Relaxed structures from a DFT study of Mn at the coincidence interface of Ir(111) with β-Si3N4(0001)

They can include metastable forms and reference structures, such as a clean host or a free molecule. Learned potentials proposed many of the starting structures, and made any amorphous part.

A periodic cell (Ir124MnN96Si72, net moment 3.8 μB), relaxed in r2SCAN with the first 67 atoms held:
293
Lattice="13.5935 0 0 -6.7967 11.7723 0 -0.6622 -0.2067 22.9038" pbc="T T T"
Ir -0.175 1.789 1.442
Ir 5.171 1.795 1.435
Ir 10.735 1.868 1.389
Ir 0.954 4.197 1.37
Ir -2.969 6.338 1.383
Ir -3.002 11.196 1.44
Ir -0.253 11.193 1.434
Ir 9.219 4.051 1.47
Ir 7.773 6.46 1.53
Ir -0.32 6.565 1.455
Ir 2.485 6.605 1.521
Ir 5.256 11.116 1.526
Ir -1.621 4.132 1.635
Ir 3.691 4.161 1.587
Ir 6.486 4.155 1.584
Ir -4.312 8.729 1.578
Ir 1.13 8.877 1.57
Ir 3.842 8.855 1.643
Ir -5.702 11.151 1.582
Ir 2.544 11.29 1.57
Ir 2.469 1.737 1.694
Ir 7.839 1.787 1.68
Ir 5.148 6.513 1.658
Ir 6.515 8.815 1.656
Ir -1.596 8.893 1.679
Si 2.797 -0.15 20.997
N 4.523 0.003 20.964
N 11.264 1.145 21
N 2.027 1.412 20.97
N 6.979 1.462 20.963
Si 5.244 1.575 20.997
N 0.154 5.288 21.009
N 8.917 5.367 21.014
N -2.249 8.92 20.965
N 1.953 9.21 21.017
N 6.962 9.413 21.047
Si -1.275 10.36 20.984
Si -1.239 2.528 21.108
Si 9.57 3.732 21.108
N 4.636 4.958 21.062
Si -1.589 5.54 21.111
Si 5.614 6.447 21.135
Si 2.742 7.613 21.112
Si 5.185 9.518 21.121
N -2.284 3.933 21.216
N 4.514 7.858 21.194
N 8.872 -0.081 22.366
Si 10.645 0.282 22.378
Si 7.887 1.444 22.43
Si 1.595 2.211 22.436
N 4.719 2.359 22.413
N 2.426 3.825 22.381
Si 4.23 4.003 22.446
Si 1.222 5.179 22.379
Si 8.481 6.345 22.387
N 6.786 6.453 22.375
N 2.162 6.594 22.355
N -4.546 8.063 22.375
Si -2.733 8.147 22.429
Si -5.604 9.538 22.435
Si 1.342 10.043 22.408
N -0.333 10.408 22.403
N 4.593 10.528 22.363
N -4.419 10.777 22.409
N -0.151 2.511 22.5
N 9.013 2.805 22.5
N -2.12 6.487 22.5
Ir 11.981 1.028 3.634
Ir 1.073 5.693 3.633
Ir 9.274 5.687 3.647
Ir 3.862 0.971 3.743
Ir 6.498 0.97 3.743
Ir -4.332 10.394 3.744
Ir 1.107 10.448 3.737
Ir -1.624 10.467 3.741
Ir 1.071 0.99 3.799
Ir 9.277 1.035 3.815
Ir -0.269 3.344 3.803
Ir 2.427 3.342 3.829
Ir 5.154 3.341 3.759
Ir 7.906 3.369 3.787
Ir 10.617 3.366 3.808
Ir -1.616 5.7 3.784
Ir 3.773 5.71 3.78
Ir 6.527 5.688 3.788
Ir -2.97 8.034 3.81
Ir -0.251 8.049 3.772
Ir 7.907 8.031 3.769
Ir 2.437 8.083 3.78
Ir 5.169 8.064 3.824
Ir 6.55 10.422 3.804
Ir 3.841 10.459 3.763
Ir 7.909 0.229 5.949
Ir -0.282 0.207 6.018
Ir 2.435 0.215 5.977
Ir 5.17 0.22 5.995
Ir 10.629 0.21 5.997
Ir -1.62 2.549 5.971
Ir 1.081 2.56 6.01
Ir 3.808 2.558 5.98
Ir 6.535 2.572 5.962
Ir 9.264 2.588 6.016
Ir -2.991 4.936 5.985
Ir -0.244 4.924 5.972
Ir 2.45 4.932 5.969
Ir 5.149 4.909 5.97
Ir 7.884 4.939 5.987
Ir -4.363 7.267 5.953
Ir -1.61 7.263 5.96
Ir 1.121 7.277 5.977
Ir 3.797 7.281 6.012
Ir 6.525 7.268 6.017
Ir -5.697 9.628 5.981
Ir -2.993 9.627 5.957
Ir -0.264 9.638 5.953
Ir 2.456 9.634 5.959
Ir 5.177 9.635 6.025
Ir -0.249 6.494 8.138
Ir -1.627 8.828 8.122
Ir 1.095 8.847 8.146
Ir -2.984 11.186 8.132
Ir 2.471 1.758 8.23
Ir 5.196 1.787 8.182
Ir 7.926 1.803 8.198
Ir 10.63 1.787 8.234
Ir 1.088 4.147 8.199
Ir 3.799 4.137 8.179
Ir 6.541 4.132 8.18
Ir -1.609 4.15 8.162
Ir 9.262 4.154 8.229
Ir -3.047 6.537 8.194
Ir 5.151 6.464 8.182
Ir -4.35 8.83 8.23
Ir 3.789 8.838 8.198
Ir 6.515 8.847 8.227
Ir -5.717 11.219 8.223
Ir 2.471 11.214 8.162
Ir -0.179 11.265 8.157
Ir -0.279 1.761 8.262
Ir 2.418 6.489 8.341
Ir 7.904 6.523 8.257
Ir 5.16 11.176 8.333
Ir -1.492 10.419 10.172
Ir 2.45 3.342 10.333
Ir -1.669 5.847 10.253
Ir -0.289 8.036 10.294
Ir 5.081 7.976 10.332
Ir -4.338 10.453 10.347
Ir 3.92 0.919 10.4
Ir 6.737 0.971 10.427
Ir -0.238 3.264 10.412
Ir 5.223 3.286 10.407
Ir 7.943 3.389 10.406
Ir 10.674 3.46 10.402
Ir 6.524 5.691 10.388
Ir 1.158 10.384 10.354
Ir 11.894 0.932 10.47
Mn 9.315 1.004 10.543
Ir 1.185 1.054 10.5
Ir 3.81 5.551 10.477
Ir 9.211 5.808 10.503
Ir 7.843 8.115 10.489
Ir 6.574 10.425 10.5
Ir 0.969 5.624 10.569
Ir -2.938 8.216 10.589
Ir 2.312 7.989 10.659
Ir 3.794 10.327 10.658
N 2.167 9.653 11.96
Si 5.188 1.83 12.407
N 7.013 9.309 12.361
Si 5.249 9.518 12.443
Si -1.428 10.385 12.437
N 4.334 0.197 12.492
N 11.522 1.099 12.495
N 1.704 1.231 12.5
N 6.824 1.33 12.499
Si -1.193 2.569 12.486
Si 9.372 3.758 12.451
N -2.401 3.872 12.498
N 0.152 5.41 12.518
N 8.985 5.413 12.525
Si -1.571 5.521 12.499
Si 5.789 6.303 12.476
Si 3.228 6.896 12.508
N 4.784 7.816 12.47
N -2.334 8.9 12.49
Si -4.195 11.547 12.455
N 4.258 5.398 12.648
Si 1.546 10.215 13.64
N 9.071 0.045 13.674
N -0.243 10.324 13.746
Si 10.855 0.209 13.785
Si 7.951 1.418 13.784
Si 1.46 2.292 13.817
N 2.203 3.905 13.767
N -4.569 7.862 13.832
Si -5.583 9.285 13.814
N -0.246 2.598 13.938
N 4.72 2.633 13.875
N 8.945 2.871 13.878
Si 3.915 4.181 13.885
Si 1.158 5.332 13.871
Si 8.388 6.247 13.878
N -2.093 6.409 13.906
N 2.239 6.741 13.908
Si -2.819 8.014 13.85
N 4.759 10.357 13.88
N -4.566 10.684 13.91
N 6.637 6.319 13.955
N 2.007 9.313 15.139
N 4.52 0.015 15.211
Si -1.229 10.329 15.236
N 11.318 1.046 15.274
N 2.002 1.444 15.274
N 6.991 1.443 15.268
Si 5.231 1.658 15.263
Si -1.263 2.503 15.326
Si 9.52 3.738 15.304
N -2.312 3.925 15.295
N 4.487 4.999 15.333
N 0.184 5.385 15.324
N 8.836 5.363 15.328
Si -1.585 5.546 15.33
Si 5.558 6.407 15.334
Si 2.733 7.689 15.266
N 4.511 7.849 15.25
N -2.265 8.886 15.283
N 6.999 9.285 15.272
Si 5.244 9.471 15.3
Si -4.054 11.598 15.287
Si 1.532 10.158 16.636
N 9.045 0.005 16.667
Si 10.81 0.189 16.703
Si 7.995 1.438 16.696
Si 1.518 2.317 16.711
N 4.749 2.509 16.716
N 9.025 2.884 16.747
N 2.24 3.944 16.726
Si 1.198 5.388 16.734
Si 8.324 6.232 16.744
N 2.217 6.85 16.722
N -4.551 7.856 16.732
Si -2.784 8.042 16.72
Si -5.598 9.288 16.716
N -0.234 10.316 16.67
N 4.745 10.34 16.733
N -4.567 10.739 16.721
N -0.253 2.482 16.756
Si 4.005 4.125 16.753
N -2.059 6.42 16.763
N 6.551 6.404 16.767
N 4.516 0.006 18.115
N 11.32 1.043 18.148
N 2.006 1.446 18.147
N 7.009 1.456 18.139
Si 5.236 1.629 18.143
N -2.265 8.892 18.147
N 2.013 9.294 18.107
Si -1.231 10.342 18.12
Si -4.05 11.595 18.147
Si -1.244 2.492 18.195
Si 9.541 3.744 18.189
N -2.286 3.929 18.216
N 4.527 4.979 18.191
N 0.205 5.395 18.172
N 8.801 5.357 18.177
Si -1.564 5.552 18.2
Si 5.558 6.428 18.208
Si 2.746 7.675 18.17
N 4.511 7.858 18.196
N 6.997 9.314 18.163
Si 5.227 9.48 18.185
N 9.05 0 19.612
Si 10.815 0.194 19.585
Si 8.012 1.446 19.571
Si 1.519 2.319 19.582
N -0.253 2.481 19.637
N 4.747 2.496 19.581
N 9.04 2.896 19.635
N 2.253 3.944 19.644
Si 4.035 4.118 19.625
Si 1.202 5.379 19.598
Si 8.32 6.23 19.605
N -2.048 6.415 19.641
N 6.56 6.431 19.635
N 2.248 6.809 19.607
N -4.559 7.859 19.637
Si -2.785 8.033 19.579
Si -5.606 9.312 19.606
Si 1.523 10.142 19.565
N -0.237 10.331 19.555
N 4.727 10.345 19.616
N -4.554 10.737 19.58

A periodic cell (Ir124MnN96Si72, net moment 3.3 μB), relaxed in r2SCAN with the first 67 atoms held:
293
Lattice="13.5935 0 0 -6.7967 11.7723 0 -0.6622 -0.2067 22.9038" pbc="T T T"
Ir -0.175 1.789 1.442
Ir 5.171 1.795 1.435
Ir 10.735 1.868 1.389
Ir 0.954 4.197 1.37
Ir -2.969 6.338 1.383
Ir -3.002 11.196 1.44
Ir -0.253 11.193 1.434
Ir 9.219 4.051 1.47
Ir 7.773 6.46 1.53
Ir -0.32 6.565 1.455
Ir 2.485 6.605 1.521
Ir 5.256 11.116 1.526
Ir -1.621 4.132 1.635
Ir 3.691 4.161 1.587
Ir 6.486 4.155 1.584
Ir -4.312 8.729 1.578
Ir 1.13 8.877 1.57
Ir 3.842 8.855 1.643
Ir -5.702 11.151 1.582
Ir 2.544 11.29 1.57
Ir 2.469 1.737 1.694
Ir 7.839 1.787 1.68
Ir 5.148 6.513 1.658
Ir 6.515 8.815 1.656
Ir -1.596 8.893 1.679
Si 2.797 -0.15 20.997
N 4.523 0.003 20.964
N 11.264 1.145 21
N 2.027 1.412 20.97
N 6.979 1.462 20.963
Si 5.244 1.575 20.997
N 0.154 5.288 21.009
N 8.917 5.367 21.014
N -2.249 8.92 20.965
N 1.953 9.21 21.017
N 6.962 9.413 21.047
Si -1.275 10.36 20.984
Si -1.239 2.528 21.108
Si 9.57 3.732 21.108
N 4.636 4.958 21.062
Si -1.589 5.54 21.111
Si 5.614 6.447 21.135
Si 2.742 7.613 21.112
Si 5.185 9.518 21.121
N -2.284 3.933 21.216
N 4.514 7.858 21.194
N 8.872 -0.081 22.366
Si 10.645 0.282 22.378
Si 7.887 1.444 22.43
Si 1.595 2.211 22.436
N 4.719 2.359 22.413
N 2.426 3.825 22.381
Si 4.23 4.003 22.446
Si 1.222 5.179 22.379
Si 8.481 6.345 22.387
N 6.786 6.453 22.375
N 2.162 6.594 22.355
N -4.546 8.063 22.375
Si -2.733 8.147 22.429
Si -5.604 9.538 22.435
Si 1.342 10.043 22.408
N -0.333 10.408 22.403
N 4.593 10.528 22.363
N -4.419 10.777 22.409
N -0.151 2.511 22.5
N 9.013 2.805 22.5
N -2.12 6.487 22.5
Ir 11.98 1.026 3.638
Ir 1.07 5.691 3.634
Ir 9.272 5.684 3.649
Ir 3.864 0.972 3.744
Ir 6.5 0.971 3.746
Ir 5.144 3.347 3.749
Ir -4.333 10.393 3.745
Ir 1.106 10.438 3.73
Ir -1.625 10.466 3.742
Ir 1.071 0.991 3.801
Ir 9.275 1.035 3.809
Ir -0.262 3.343 3.79
Ir 2.423 3.344 3.829
Ir 7.903 3.363 3.791
Ir 10.618 3.362 3.809
Ir -1.617 5.696 3.788
Ir 3.772 5.709 3.781
Ir 6.528 5.683 3.792
Ir -2.971 8.03 3.809
Ir -0.252 8.043 3.77
Ir 7.906 8.028 3.77
Ir 2.437 8.072 3.772
Ir 5.169 8.062 3.825
Ir 6.552 10.42 3.804
Ir 3.839 10.457 3.767
Ir 7.907 0.215 5.935
Ir -0.283 0.205 6.014
Ir 2.438 0.212 5.975
Ir 5.172 0.226 5.998
Ir 10.625 0.207 5.994
Ir -1.629 2.547 5.98
Ir 1.079 2.557 6.007
Ir 3.808 2.557 5.982
Ir 6.539 2.564 5.975
Ir 9.255 2.582 6.025
Ir -2.996 4.929 5.99
Ir -0.25 4.915 5.973
Ir 2.449 4.93 5.97
Ir 5.152 4.901 5.978
Ir 7.884 4.928 5.999
Ir -4.365 7.261 5.953
Ir -1.61 7.257 5.955
Ir 1.121 7.278 5.977
Ir 3.796 7.279 6.003
Ir 6.525 7.265 6.017
Ir -5.697 9.626 5.981
Ir -2.992 9.625 5.954
Ir -0.267 9.633 5.951
Ir 2.454 9.638 5.969
Ir 5.179 9.632 6.023
Ir -0.252 6.492 8.14
Ir -1.638 8.813 8.121
Ir 1.087 8.844 8.139
Ir -2.987 11.18 8.129
Ir -0.186 11.262 8.138
Ir 2.457 1.753 8.233
Ir 5.199 1.787 8.183
Mn 7.912 1.804 8.203
Ir 10.651 1.791 8.228
Ir -1.61 4.146 8.16
Ir 1.093 4.15 8.199
Ir 3.798 4.135 8.178
Ir 6.538 4.133 8.182
Ir 9.255 4.156 8.236
Ir -3.05 6.54 8.201
Ir 5.138 6.479 8.184
Ir -4.356 8.829 8.23
Ir 3.793 8.826 8.189
Ir 6.514 8.844 8.228
Ir -5.715 11.212 8.223
Ir 2.47 11.215 8.157
Ir -0.263 1.756 8.257
Ir 2.412 6.486 8.343
Ir 7.9 6.518 8.262
Ir 5.168 11.171 8.327
Ir -1.673 5.828 10.25
Ir -1.497 10.412 10.165
Ir 9.274 1.011 10.316
Ir 2.45 3.339 10.335
Ir -0.293 8.036 10.292
Ir 5.074 7.995 10.337
Ir -4.335 10.454 10.348
Ir 3.918 0.912 10.393
Ir 6.692 0.985 10.4
Ir -0.238 3.267 10.412
Ir 5.215 3.287 10.401
Ir 7.944 3.333 10.428
Ir 10.67 3.421 10.421
Ir 6.521 5.696 10.381
Ir 1.158 10.408 10.352
Ir 11.901 0.935 10.484
Ir 1.169 1.052 10.509
Ir 3.808 5.555 10.476
Ir 9.207 5.805 10.501
Ir 7.84 8.106 10.491
Ir 6.575 10.419 10.5
Ir 0.966 5.627 10.568
Ir -2.938 8.204 10.586
Ir 2.305 8.005 10.662
Ir 3.786 10.35 10.669
N 2.163 9.666 11.965
Si 5.191 1.834 12.408
N 7.013 9.31 12.363
Si 5.248 9.522 12.445
Si -1.423 10.384 12.433
N 4.343 0.198 12.489
N 11.58 1.093 12.506
N 1.707 1.235 12.503
N 6.838 1.38 12.488
Si -1.168 2.576 12.497
Si 9.4 3.762 12.464
N -2.384 3.872 12.51
N 0.159 5.423 12.519
N 8.981 5.408 12.521
Si -1.563 5.526 12.498
Si 5.79 6.308 12.472
Si 3.227 6.901 12.504
N 4.781 7.821 12.47
N -2.329 8.9 12.488
Si -4.189 11.55 12.455
N 4.259 5.403 12.646
Si 1.551 10.226 13.642
N 9.078 0.052 13.686
N -0.24 10.333 13.743
Si 10.862 0.216 13.782
Si 7.963 1.429 13.774
Si 1.471 2.298 13.822
N 2.209 3.911 13.767
N -4.566 7.863 13.829
Si -2.816 8.017 13.849
Si -5.581 9.287 13.813
N 4.718 2.635 13.874
N 8.963 2.875 13.882
Si 3.919 4.187 13.884
Si 1.163 5.338 13.872
Si 8.389 6.247 13.876
N -2.091 6.411 13.905
N 2.243 6.746 13.908
N 4.759 10.36 13.881
N -4.561 10.686 13.909
N -0.231 2.616 13.951
N 6.638 6.323 13.952
N 2.009 9.317 15.139
N 4.524 0.019 15.211
Si -1.226 10.334 15.234
N 11.326 1.052 15.274
N 2.009 1.446 15.277
N 6.998 1.451 15.261
Si 5.238 1.662 15.261
Si -1.256 2.509 15.331
Si 9.527 3.743 15.309
N -2.305 3.93 15.3
N 4.492 5.002 15.333
N 0.188 5.391 15.325
N 8.838 5.366 15.328
Si -1.58 5.551 15.33
Si 5.561 6.411 15.333
Si 2.736 7.694 15.266
N 4.514 7.853 15.251
N -2.262 8.89 15.281
N 7.002 9.288 15.272
Si 5.246 9.475 15.3
Si -4.049 11.601 15.288
Si 1.536 10.162 16.637
N 9.048 0.008 16.669
Si 10.813 0.193 16.701
Si 7.998 1.442 16.692
Si 1.522 2.32 16.714
N 4.753 2.512 16.715
N 9.029 2.887 16.748
N 2.243 3.947 16.726
Si 1.201 5.391 16.734
Si 8.326 6.235 16.743
N 2.22 6.853 16.722
N -4.548 7.859 16.73
Si -2.782 8.045 16.718
Si -5.595 9.291 16.715
N -0.231 10.32 16.669
N 4.748 10.343 16.733
N -4.564 10.742 16.721
N -0.249 2.486 16.761
Si 4.009 4.127 16.752
N -2.056 6.424 16.763
N 6.554 6.407 16.767
N 4.518 0.008 18.114
N 11.323 1.045 18.149
N 2.009 1.448 18.148
N 7.012 1.458 18.137
Si 5.238 1.631 18.142
N -2.263 8.895 18.147
N 2.015 9.296 18.108
Si -1.229 10.344 18.119
Si -4.048 11.596 18.148
Si -1.242 2.493 18.197
Si 9.543 3.746 18.191
N -2.284 3.931 18.218
N 4.529 4.98 18.191
N 0.207 5.397 18.171
N 8.803 5.36 18.177
Si -1.562 5.554 18.2
Si 5.56 6.43 18.208
Si 2.748 7.678 18.17
N 4.513 7.86 18.197
N 6.999 9.316 18.163
Si 5.229 9.482 18.185
N 9.051 0.001 19.613
Si 10.816 0.195 19.585
Si 8.012 1.447 19.57
Si 1.521 2.32 19.583
N -0.252 2.482 19.639
N 4.748 2.497 19.581
N 9.04 2.897 19.635
N 2.254 3.945 19.644
Si 4.037 4.119 19.624
Si 1.202 5.38 19.599
Si 8.321 6.231 19.605
N -2.047 6.416 19.641
N 6.561 6.432 19.636
N 2.249 6.809 19.607
N -4.558 7.86 19.637
Si -2.784 8.034 19.578
Si -5.605 9.313 19.606
Si 1.523 10.143 19.565
N -0.236 10.332 19.555
N 4.728 10.346 19.617
N -4.553 10.738 19.58

A periodic cell (Ir124MnN96Si72, net moment 3.2 μB), relaxed in r2SCAN with the first 67 atoms held:
293
Lattice="13.5935 0 0 -6.7967 11.7723 0 -0.6622 -0.2067 22.9038" pbc="T T T"
Ir -0.175 1.789 1.442
Ir 5.171 1.795 1.435
Ir 10.735 1.868 1.389
Ir 0.954 4.197 1.37
Ir -2.969 6.338 1.383
Ir -3.002 11.196 1.44
Ir -0.253 11.193 1.434
Ir 9.219 4.051 1.47
Ir 7.773 6.46 1.53
Ir -0.32 6.565 1.455
Ir 2.485 6.605 1.521
Ir 5.256 11.116 1.526
Ir -1.621 4.132 1.635
Ir 3.691 4.161 1.587
Ir 6.486 4.155 1.584
Ir -4.312 8.729 1.578
Ir 1.13 8.877 1.57
Ir 3.842 8.855 1.643
Ir -5.702 11.151 1.582
Ir 2.544 11.29 1.57
Ir 2.469 1.737 1.694
Ir 7.839 1.787 1.68
Ir 5.148 6.513 1.658
Ir 6.515 8.815 1.656
Ir -1.596 8.893 1.679
Si 2.797 -0.15 20.997
N 4.523 0.003 20.964
N 11.264 1.145 21
N 2.027 1.412 20.97
N 6.979 1.462 20.963
Si 5.244 1.575 20.997
N 0.154 5.288 21.009
N 8.917 5.367 21.014
N -2.249 8.92 20.965
N 1.953 9.21 21.017
N 6.962 9.413 21.047
Si -1.275 10.36 20.984
Si -1.239 2.528 21.108
Si 9.57 3.732 21.108
N 4.636 4.958 21.062
Si -1.589 5.54 21.111
Si 5.614 6.447 21.135
Si 2.742 7.613 21.112
Si 5.185 9.518 21.121
N -2.284 3.933 21.216
N 4.514 7.858 21.194
N 8.872 -0.081 22.366
Si 10.645 0.282 22.378
Si 7.887 1.444 22.43
Si 1.595 2.211 22.436
N 4.719 2.359 22.413
N 2.426 3.825 22.381
Si 4.23 4.003 22.446
Si 1.222 5.179 22.379
Si 8.481 6.345 22.387
N 6.786 6.453 22.375
N 2.162 6.594 22.355
N -4.546 8.063 22.375
Si -2.733 8.147 22.429
Si -5.604 9.538 22.435
Si 1.342 10.043 22.408
N -0.333 10.408 22.403
N 4.593 10.528 22.363
N -4.419 10.777 22.409
N -0.151 2.511 22.5
N 9.013 2.805 22.5
N -2.12 6.487 22.5
Ir 11.984 1.03 3.635
Ir 1.071 5.691 3.634
Ir 9.273 5.686 3.649
Ir 3.86 0.973 3.741
Ir 6.48 0.977 3.732
Ir 5.144 3.348 3.749
Ir -4.334 10.394 3.743
Ir 1.111 10.449 3.744
Ir -1.622 10.465 3.742
Ir 1.069 0.992 3.796
Ir 9.282 1.034 3.809
Ir -0.262 3.345 3.79
Ir 2.427 3.344 3.832
Ir 7.903 3.368 3.788
Ir 10.62 3.364 3.814
Ir -1.615 5.698 3.785
Ir 3.773 5.711 3.782
Ir 6.526 5.688 3.788
Ir -2.973 8.032 3.808
Ir 7.905 8.031 3.77
Ir -0.25 8.051 3.776
Ir 2.434 8.073 3.772
Ir 5.166 8.066 3.829
Ir 6.546 10.422 3.808
Ir 3.835 10.458 3.771
Ir 7.901 0.237 5.932
Ir -0.282 0.207 6.017
Ir 2.436 0.215 5.967
Ir 5.17 0.218 5.992
Ir 10.623 0.213 5.991
Ir -1.627 2.549 5.982
Ir 1.077 2.556 6.009
Ir 3.812 2.556 5.981
Ir 6.546 2.566 5.972
Ir 9.262 2.584 6.015
Ir -2.993 4.936 5.985
Ir -0.242 4.919 5.965
Ir 2.45 4.934 5.972
Ir 5.149 4.904 5.969
Ir 7.885 4.938 5.989
Ir -4.364 7.267 5.956
Ir -1.608 7.263 5.958
Ir 1.122 7.278 5.982
Ir 3.797 7.285 6.017
Ir 6.525 7.269 6.019
Ir -5.7 9.627 5.981
Ir -2.99 9.626 5.953
Ir -0.255 9.638 5.961
Ir 2.452 9.643 5.979
Ir 5.167 9.639 6.035
Ir -0.26 6.478 8.142
Ir -1.63 8.822 8.121
Ir -2.997 11.179 8.128
Ir -0.176 11.256 8.14
Ir 2.472 1.756 8.23
Ir 5.191 1.782 8.175
Ir 7.917 1.791 8.196
Ir 10.649 1.798 8.232
Ir 1.095 4.144 8.198
Ir 3.793 4.136 8.179
Ir 6.534 4.141 8.179
Ir -1.603 4.16 8.159
Ir 9.262 4.162 8.23
Ir 5.16 6.449 8.188
Ir -3.05 6.537 8.2
Ir -4.354 8.828 8.231
Ir 1.087 8.842 8.15
Ir 3.794 8.831 8.196
Ir 6.511 8.845 8.232
Ir -5.707 11.216 8.222
Mn 2.483 11.193 8.18
Ir -0.275 1.755 8.253
Ir 2.417 6.491 8.341
Ir 7.902 6.52 8.262
Ir 5.167 11.171 8.323
Ir -1.494 10.415 10.164
Ir 9.29 0.96 10.312
Ir 2.449 3.337 10.332
Ir -1.676 5.83 10.256
Ir -0.292 8.029 10.293
Ir 5.08 7.982 10.336
Ir 3.926 0.909 10.393
Ir 6.721 0.968 10.434
Ir -0.236 3.262 10.412
Ir 5.213 3.282 10.406
Ir 7.94 3.36 10.416
Ir 10.676 3.433 10.421
Ir 6.531 5.681 10.392
Ir 1.156 10.38 10.364
Ir -4.338 10.452 10.351
Ir 11.891 0.938 10.479
Ir 1.17 1.051 10.499
Ir 3.811 5.55 10.479
Ir 9.211 5.8 10.503
Ir 7.84 8.108 10.495
Ir 6.578 10.419 10.504
Ir 0.966 5.626 10.567
Ir -2.932 8.207 10.578
Ir 3.787 10.347 10.647
Ir 2.308 8.004 10.662
N 2.186 9.665 11.971
Si 5.181 1.833 12.409
N 7.025 9.296 12.36
Si 5.261 9.515 12.437
Si -1.427 10.385 12.432
N 4.333 0.198 12.488
N 11.583 1.091 12.505
N 1.704 1.238 12.499
N 6.819 1.346 12.498
Si -1.169 2.576 12.496
Si 9.392 3.759 12.458
N -2.387 3.869 12.512
N 0.159 5.422 12.52
N 8.989 5.41 12.525
Si -1.564 5.521 12.503
Si 5.791 6.306 12.474
Si 3.228 6.9 12.505
N 4.784 7.819 12.47
N -2.327 8.898 12.486
Si -4.196 11.551 12.454
N 4.26 5.403 12.648
Si 1.555 10.219 13.639
N 9.08 0.049 13.681
N -0.238 10.329 13.74
Si 10.866 0.213 13.779
Si 7.96 1.419 13.775
Si 1.47 2.297 13.821
N 2.208 3.911 13.768
N -4.562 7.861 13.832
Si -2.812 8.015 13.848
Si -5.576 9.284 13.815
N 4.717 2.636 13.877
N 8.956 2.871 13.877
Si 3.918 4.187 13.886
Si 1.162 5.337 13.872
Si 8.392 6.247 13.878
N -2.09 6.409 13.907
N 2.243 6.745 13.908
N 4.765 10.357 13.87
N -4.564 10.686 13.909
N -0.231 2.615 13.95
N 6.64 6.322 13.953
N 2.011 9.316 15.14
N 4.525 0.017 15.209
N 4.515 7.852 15.249
Si -1.224 10.332 15.232
N 11.327 1.049 15.272
N 2.009 1.446 15.276
N 6.997 1.446 15.262
Si 5.237 1.66 15.261
Si -1.256 2.507 15.33
Si 9.524 3.739 15.305
N -2.308 3.927 15.299
N 4.492 5.002 15.334
N 0.187 5.389 15.326
N 8.838 5.363 15.328
Si -1.58 5.548 15.332
Si 5.562 6.41 15.333
Si 2.737 7.692 15.266
N -2.26 8.889 15.281
N 7.003 9.285 15.27
Si 5.248 9.473 15.294
Si -4.049 11.6 15.287
Si 1.536 10.16 16.636
N 9.049 0.007 16.667
Si 10.814 0.191 16.7
Si 7.998 1.44 16.692
Si 1.522 2.319 16.713
N 4.753 2.511 16.716
N 9.029 2.885 16.746
N 2.243 3.946 16.726
Si 1.201 5.39 16.735
Si 8.327 6.233 16.743
N 2.221 6.852 16.722
N -4.548 7.857 16.731
Si -2.781 8.044 16.718
Si -5.595 9.289 16.715
N -0.231 10.319 16.669
N 4.749 10.341 16.729
N -4.563 10.74 16.72
N -0.249 2.484 16.76
Si 4.009 4.126 16.752
N -2.056 6.422 16.764
N 6.554 6.406 16.767
N 4.519 0.007 18.114
N 11.323 1.043 18.148
N 2.009 1.447 18.148
N 7.012 1.457 18.137
Si 5.239 1.63 18.142
N -2.263 8.894 18.146
N 2.015 9.296 18.108
Si -1.229 10.343 18.118
Si -4.048 11.595 18.147
Si -1.242 2.492 18.196
Si 9.543 3.745 18.19
N -2.284 3.93 18.217
N 4.53 4.979 18.191
N 0.207 5.396 18.172
N 8.803 5.358 18.177
Si -1.562 5.553 18.2
Si 5.561 6.429 18.208
Si 2.748 7.677 18.17
N 4.513 7.859 18.195
N 6.999 9.316 18.162
Si 5.229 9.481 18.183
N 9.051 0.001 19.612
Si 10.816 0.195 19.584
Si 8.012 1.447 19.57
Si 1.52 2.319 19.582
N -0.252 2.481 19.639
N 4.748 2.496 19.58
N 9.04 2.896 19.635
N 2.255 3.944 19.645
Si 4.037 4.119 19.625
Si 1.202 5.38 19.599
Si 8.321 6.231 19.605
N -2.047 6.416 19.641
N 6.561 6.431 19.636
N 2.25 6.809 19.607
N -4.558 7.86 19.637
Si -2.784 8.034 19.578
Si -5.606 9.313 19.606
Si 1.523 10.143 19.565
N -0.236 10.332 19.555
N 4.728 10.345 19.615
N -4.553 10.737 19.58
